Relaxed structures from a DFT study of the gas-phase reaction CoCp(CO)2 + C6H5OH → Co(OC6H5)(CO)2 + CpH; second reactant: a molecular model of a phenolic hydroxyl, surface modeled: an oxidised carbon mask, or a resist

They can include metastable forms and fragments. Learned potentials proposed many of the starting structures.

A free molecule (8 C, 1 Co, 5 H and 3 O atoms, triplet), relaxed in ωB97X-D3(BJ):
17
pbc="F F F"
Co -0.868 -2.139 1.085
C 0.168 -3.125 2.323
O 0.807 -3.674 3.082
C -1.615 -3.497 -0.004
O -2.082 -4.275 -0.684
O -1.195 -0.335 1.021
C -0.459 0.506 0.282
C -0.743 1.885 0.286
H -1.572 2.241 0.903
C 0.018 2.764 -0.481
H -0.22 3.832 -0.464
C 1.077 2.302 -1.269
H 1.669 2.999 -1.868
C 1.367 0.936 -1.279
H 2.192 0.555 -1.889
C 0.61 0.05 -0.514
H 0.846 -1.025 -0.531

A free molecule (8 C, 1 Co, 5 H and 3 O atoms, singlet), relaxed in ωB97X-D3(BJ):
17
pbc="F F F"
Co 1.624 -0.618 -0.054
C 1.651 -1.054 1.652
O 1.627 -1.326 2.76
C 2.825 -1.818 -0.571
O 3.589 -2.586 -0.921
O 1.206 0.019 -1.774
C 0.127 0.375 -1.116
C 0.333 1.062 0.119
H 1.271 1.617 0.252
C -0.766 1.281 1.002
H -0.602 1.828 1.935
C -2.021 0.843 0.66
H -2.868 1.013 1.329
C -2.228 0.179 -0.584
H -3.238 -0.154 -0.844
C -1.193 -0.066 -1.451
H -1.338 -0.595 -2.396

The products' complex (13 C, 1 Co, 11 H and 3 O atoms, singlet), relaxed in ωB97X-D3(BJ):
28
pbc="F F F"
Co -0.264 0.976 -0.965
C -2.229 1.786 0.38
H -2.959 2.531 0.756
C -2.146 1.716 -1.135
H -2.92 1.274 -1.765
C -1.191 2.659 -1.611
H -1.08 3.029 -2.631
C -0.328 2.956 -0.516
H 0.558 3.591 -0.557
C -0.78 2.186 0.591
H -0.277 2.179 1.56
C 1.526 0.808 -0.59
O 2.621 0.762 -0.302
C -0.208 0.103 -2.57
O -0.273 -0.478 -3.541
O -0.916 -0.663 -0.092
H -2.445 0.801 0.815
C 0.033 -1.434 0.441
C 0.683 -2.433 -0.316
H 0.376 -2.579 -1.357
C 1.679 -3.229 0.249
H 2.163 -3.999 -0.362
C 2.06 -3.059 1.582
H 2.842 -3.685 2.021
C 1.421 -2.078 2.346
H 1.703 -1.935 3.395
C 0.426 -1.276 1.789
H -0.075 -0.509 2.386
